Relaxed structures: R-3 CaMgC2O6(10-14) on P4/mbm KAlF4(001)

2 cells of CaMgC2O6(10-14) on 3 of KAlF4(001), with [1-210] along [100]; the film is strained by +3.8% and −2.2% in the plane and +0.8% along its normal. The learned potential PET-MAD placed the film on the substrate, for up to three pairs of terminations. DFT then relaxed up to 6 Å on each side of the interface, with the rest of the substrate held and the rest of the film rigid, and the same atoms of each slab alone.

The interface (18 Al, 28 C, 14 Ca, 72 F, 18 K, 14 Mg and 84 O atoms), relaxed in r2SCAN+rVV10:
248
Lattice="4.9816 0 0 0 14.9447 0 0 0 51.84" pbc="T T F"
K 4.971 2.484 6.757
K 4.971 7.466 6.757
K 4.971 12.448 6.757
F 2.482 2.501 7.412
F 4.96 4.974 7.412
F 2.482 7.482 7.412
F 4.96 9.956 7.412
F 2.482 12.464 7.412
F 4.96 14.937 7.412
Al 4.971 0 9.184
F 1.517 0.964 9.181
F 4.023 1.542 9.182
Al 2.48 2.493 9.184
F 0.935 3.437 9.184
F 3.441 4.021 9.204
Al 4.971 4.981 9.184
F 1.517 5.946 9.181
F 4.023 6.524 9.182
Al 2.48 7.474 9.184
F 0.935 8.418 9.184
F 3.441 9.003 9.204
Al 4.971 9.963 9.184
F 1.517 10.927 9.181
F 4.023 11.505 9.182
Al 2.48 12.456 9.184
F 0.935 13.4 9.184
F 3.441 13.985 9.204
F 4.978 0.007 10.955
F 2.476 2.484 10.955
F 4.978 4.989 10.955
F 2.476 7.465 10.955
F 4.978 9.97 10.955
F 2.476 12.447 10.955
K 2.491 0 12.266
K 0 2.491 12.266
K 2.491 4.982 12.266
K 0 7.472 12.266
K 2.491 9.963 12.266
K 0 12.454 12.266
F 0 0 13.559
F 2.491 2.491 13.559
F 0 4.982 13.559
F 2.491 7.472 13.559
F 0 9.963 13.559
F 2.491 12.454 13.559
Al 0 0 15.328
F 1.546 0.945 15.328
F 4.037 1.546 15.328
Al 2.491 2.491 15.328
F 0.945 3.436 15.328
F 3.436 4.037 15.328
Al 0 4.982 15.328
F 1.546 5.926 15.328
F 4.037 6.527 15.328
Al 2.491 7.472 15.328
F 0.945 8.417 15.328
F 3.436 9.018 15.328
Al 0 9.963 15.328
F 1.546 10.908 15.328
F 4.037 11.509 15.328
Al 2.491 12.454 15.328
F 0.945 13.399 15.328
F 3.436 14 15.328
F 0 0 17.096
F 2.491 2.491 17.096
F 0 4.982 17.096
F 2.491 7.472 17.096
F 0 9.963 17.096
F 2.491 12.454 17.096
K 2.491 0 18.39
K 0 2.491 18.39
K 2.491 4.982 18.39
K 0 7.472 18.39
K 2.491 9.963 18.39
K 0 12.454 18.39
F 4.871 0.105 19.703
F 2.591 2.428 19.706
F 4.878 5.091 19.723
F 2.581 7.352 19.708
F 4.881 10.07 19.693
F 2.597 12.38 19.703
F 0.935 8.41 21.248
F 0.913 3.428 21.269
F 0.929 13.4 21.261
F 1.521 0.925 21.431
F 3.408 8.984 21.429
F 1.497 10.901 21.441
Al 2.45 2.482 21.47
F 3.397 4.021 21.488
Al 4.947 4.953 21.489
F 1.508 5.897 21.491
Al 2.455 7.438 21.47
Al 4.952 9.929 21.454
Al 2.457 12.447 21.462
F 3.422 13.975 21.479
Al 4.962 14.935 21.467
F 3.975 1.502 21.643
F 3.965 11.442 21.644
F 3.976 6.473 21.662
F 2.293 2.54 23.222
F 2.324 7.545 23.225
F 0.049 9.784 23.227
F 2.322 12.517 23.216
F 0.082 14.835 23.236
F 0.036 4.829 23.259
K 2.53 10.034 23.727
K 2.578 0.042 23.846
K 2.514 5.04 23.91
O 3.136 2.493 26.188
O 1.696 6.416 26.284
O 3.154 10.028 26.269
O 1.602 14.058 26.273
O 3.769 14.473 26.75
C 2.619 3.452 26.817
O 1.318 3.604 26.849
O 3.831 6.947 26.779
C 2.588 11.003 26.839
O 1.287 11.118 26.81
Ca 0.175 1.497 26.853
Ca 0.166 8.953 26.862
Mg 0.14 5.31 27.046
C 2.551 7.069 26.964
Mg 0.105 12.838 27.005
C 2.503 14.627 26.981
O 3.359 4.298 27.484
O 3.297 11.87 27.499
O 2.118 7.924 27.838
O 2.12 0.501 27.899
O 0.688 13.089 28.926
O 0.695 5.595 28.961
O 4.407 1.908 29.085
O 4.388 9.394 29.072
C 0.187 6.491 29.736
Mg 2.671 8.305 29.744
O 1.456 10.017 29.714
C 0.194 13.966 29.731
Mg 2.682 0.839 29.772
O 1.463 2.542 29.753
C 0.183 2.615 29.848
Ca 2.705 4.542 29.769
O 3.89 6.598 29.828
C 0.177 10.095 29.828
Ca 2.691 12.038 29.781
O 3.899 14.075 29.835
O 0.964 7.229 30.44
O 0.976 14.682 30.452
O 4.617 3.422 30.691
O 4.625 10.903 30.678
O 3.21 1.153 31.691
O 3.21 8.625 31.691
O 1.847 4.862 31.977
O 1.847 12.335 31.977
C 2.683 1.939 32.565
O 3.92 5.436 32.633
C 2.683 9.411 32.565
O 3.92 12.908 32.633
O 1.395 2.016 32.688
Mg 0.169 3.727 32.66
Ca 0.169 7.46 32.663
O 1.395 9.488 32.688
Mg 0.169 11.199 32.66
Ca 0.169 14.932 32.663
C 2.639 5.516 32.754
C 2.639 12.989 32.754
O 3.476 2.595 33.351
O 3.476 10.068 33.351
O 2.118 6.298 33.624
O 2.118 13.77 33.624
O 0.719 4.1 34.576
O 0.719 11.572 34.576
O 4.338 0.337 34.863
O 4.338 7.809 34.863
O 1.429 0.91 35.519
Ca 2.66 2.935 35.549
C 0.192 4.885 35.45
Mg 2.66 6.673 35.546
O 1.429 8.382 35.519
Ca 2.66 10.407 35.549
C 0.192 12.358 35.45
Mg 2.66 14.146 35.546
C 0.148 0.991 35.639
O 3.886 4.963 35.573
C 0.148 8.463 35.639
O 3.886 12.435 35.573
O 0.985 5.542 36.236
O 0.985 13.014 36.236
O 4.609 1.773 36.509
O 4.609 9.245 36.509
O 3.21 7.047 37.461
O 3.21 14.519 37.461
O 1.847 3.283 37.748
O 1.847 10.756 37.748
C 2.683 0.36 38.336
C 2.683 7.832 38.336
Mg 0.169 2.148 38.431
O 3.92 3.857 38.404
Ca 0.169 5.881 38.434
Mg 0.169 9.62 38.431
O 3.92 11.329 38.404
Ca 0.169 13.354 38.434
O 1.395 0.437 38.458
C 2.639 3.938 38.525
O 1.395 7.909 38.458
C 2.639 11.41 38.525
O 3.476 1.016 39.122
O 3.476 8.489 39.122
O 2.118 4.719 39.395
O 2.118 12.192 39.395
O 0.701 2.442 40.39
O 0.701 9.915 40.39
O 4.368 6.113 40.658
O 4.368 13.585 40.658
C 0.178 3.257 41.233
C 0.178 10.729 41.233
Ca 2.622 1.338 41.341
Mg 2.658 5.048 41.336
O 1.433 6.752 41.278
Ca 2.622 8.811 41.341
Mg 2.658 12.521 41.336
O 1.433 14.224 41.278
O 3.884 3.341 41.354
C 0.156 6.851 41.367
O 3.884 10.813 41.354
C 0.156 14.324 41.367
O 0.955 3.953 41.988
O 0.955 11.425 41.988
O 4.622 0.266 42.147
O 4.622 7.738 42.147
O 3.18 5.374 43.256
O 3.18 12.847 43.256
O 1.958 1.549 43.619
O 1.958 9.021 43.619
Mg 0.181 0.538 44.06
C 2.764 6.231 44.141
Mg 0.181 8.01 44.06
C 2.764 13.703 44.141
Ca 0.188 4.354 44.17
Ca 0.188 11.826 44.17
O 3.986 2.254 44.286
C 2.682 2.374 44.328
O 1.486 6.371 44.322
O 3.986 9.727 44.286
C 2.682 9.847 44.328
O 1.486 13.844 44.322
O 3.631 6.86 44.824
O 3.631 14.332 44.824
O 2.138 3.292 44.993
O 2.138 10.765 44.993

The strained slab of R-3 CaMgC2O6(10-14) alone (28 C, 14 Ca, 14 Mg and 84 O atoms), relaxed in r2SCAN+rVV10:
140
Lattice="4.9816 0 0 0 14.9447 0 0 0 32" pbc="T T F"
O 3.156 2.597 6.573
O 3.159 10.073 6.577
O 1.66 6.5 6.734
O 1.659 13.975 6.735
C 2.614 3.518 7.239
O 3.808 6.993 7.228
C 2.611 10.992 7.241
O 3.808 14.466 7.228
O 1.31 3.637 7.284
O 1.307 11.11 7.285
Ca 0.126 1.539 7.384
C 2.529 7.132 7.414
Ca 0.127 9.01 7.385
C 2.529 14.606 7.413
Mg 0.126 5.354 7.495
Mg 0.125 12.827 7.494
O 3.338 4.345 7.945
O 3.34 11.814 7.945
O 2.114 0.519 8.294
O 2.116 7.991 8.293
O 0.676 5.622 9.411
O 0.677 13.094 9.41
O 4.346 1.932 9.563
O 4.346 9.404 9.564
Mg 2.639 0.839 10.213
O 1.419 2.551 10.194
Ca 2.674 4.553 10.219
C 0.162 6.505 10.194
Mg 2.639 8.311 10.213
O 1.419 10.023 10.195
Ca 2.674 12.025 10.219
C 0.161 13.978 10.194
C 0.142 2.634 10.315
O 3.866 6.606 10.285
C 0.143 10.107 10.315
O 3.864 14.079 10.285
O 0.934 7.246 10.9
O 0.934 14.719 10.9
O 4.6 3.458 11.152
O 4.6 10.93 11.152
O 3.187 1.171 12.147
O 3.187 8.643 12.147
O 1.825 4.88 12.433
O 1.825 12.352 12.433
C 2.661 1.957 13.021
C 2.661 9.429 13.021
Ca 0.147 0.006 13.119
O 1.373 2.034 13.144
Mg 0.146 3.745 13.116
O 3.897 5.454 13.089
Ca 0.147 7.478 13.119
O 1.373 9.506 13.144
Mg 0.146 11.217 13.116
O 3.897 12.926 13.089
C 2.616 5.534 13.21
C 2.616 13.007 13.21
O 3.454 2.613 13.807
O 3.454 10.086 13.807
O 2.096 6.316 14.08
O 2.096 13.789 14.08
O 0.696 4.118 15.032
O 0.696 11.59 15.032
O 4.316 0.355 15.319
O 4.316 7.827 15.319
C 0.17 4.903 15.906
C 0.17 12.376 15.906
O 1.406 0.928 15.975
Ca 2.638 2.953 16.005
O 3.863 4.981 16.029
Mg 2.637 6.691 16.002
O 1.406 8.4 15.975
Ca 2.638 10.425 16.005
O 3.863 12.453 16.029
Mg 2.637 14.164 16.002
C 0.125 1.009 16.095
C 0.125 8.481 16.095
O 0.963 5.56 16.692
O 0.963 13.032 16.692
O 4.587 1.791 16.965
O 4.587 9.263 16.965
O 3.187 7.065 17.918
O 3.187 14.537 17.918
O 1.825 3.301 18.204
O 1.825 10.774 18.204
C 2.661 0.378 18.792
C 2.661 7.85 18.792
O 1.373 0.455 18.915
Mg 0.146 2.166 18.887
O 3.897 3.875 18.86
Ca 0.147 5.899 18.89
O 1.373 7.927 18.915
Mg 0.146 9.638 18.887
O 3.897 11.347 18.86
Ca 0.147 13.372 18.89
C 2.616 3.956 18.981
C 2.616 11.428 18.981
O 3.454 1.034 19.578
O 3.454 8.507 19.578
O 2.096 4.737 19.851
O 2.096 12.21 19.851
O 0.678 2.46 20.846
O 0.678 9.932 20.846
O 4.345 6.131 21.115
O 4.345 13.603 21.115
C 0.156 3.275 21.689
O 1.411 6.77 21.734
C 0.156 10.747 21.689
O 1.411 14.242 21.734
Ca 2.6 1.356 21.797
O 3.861 3.358 21.81
Mg 2.636 5.066 21.792
C 0.134 6.869 21.823
Ca 2.6 8.829 21.797
O 3.861 10.831 21.81
Mg 2.636 12.539 21.792
C 0.134 14.342 21.823
O 0.933 3.97 22.445
O 0.933 11.443 22.445
O 4.6 0.284 22.603
O 4.6 7.756 22.603
O 3.157 5.392 23.712
O 3.157 12.865 23.712
O 1.935 1.567 24.075
O 1.935 9.039 24.075
Mg 0.159 0.556 24.516
Mg 0.159 8.028 24.516
Ca 0.166 4.372 24.626
C 2.741 6.249 24.597
Ca 0.166 11.844 24.626
C 2.741 13.722 24.597
O 3.963 2.272 24.742
O 3.963 9.745 24.742
C 2.66 2.392 24.784
O 1.464 6.389 24.779
C 2.66 9.865 24.784
O 1.464 13.862 24.779
O 3.609 6.878 25.28
O 3.609 14.35 25.28
O 2.115 3.31 25.449
O 2.115 10.783 25.449
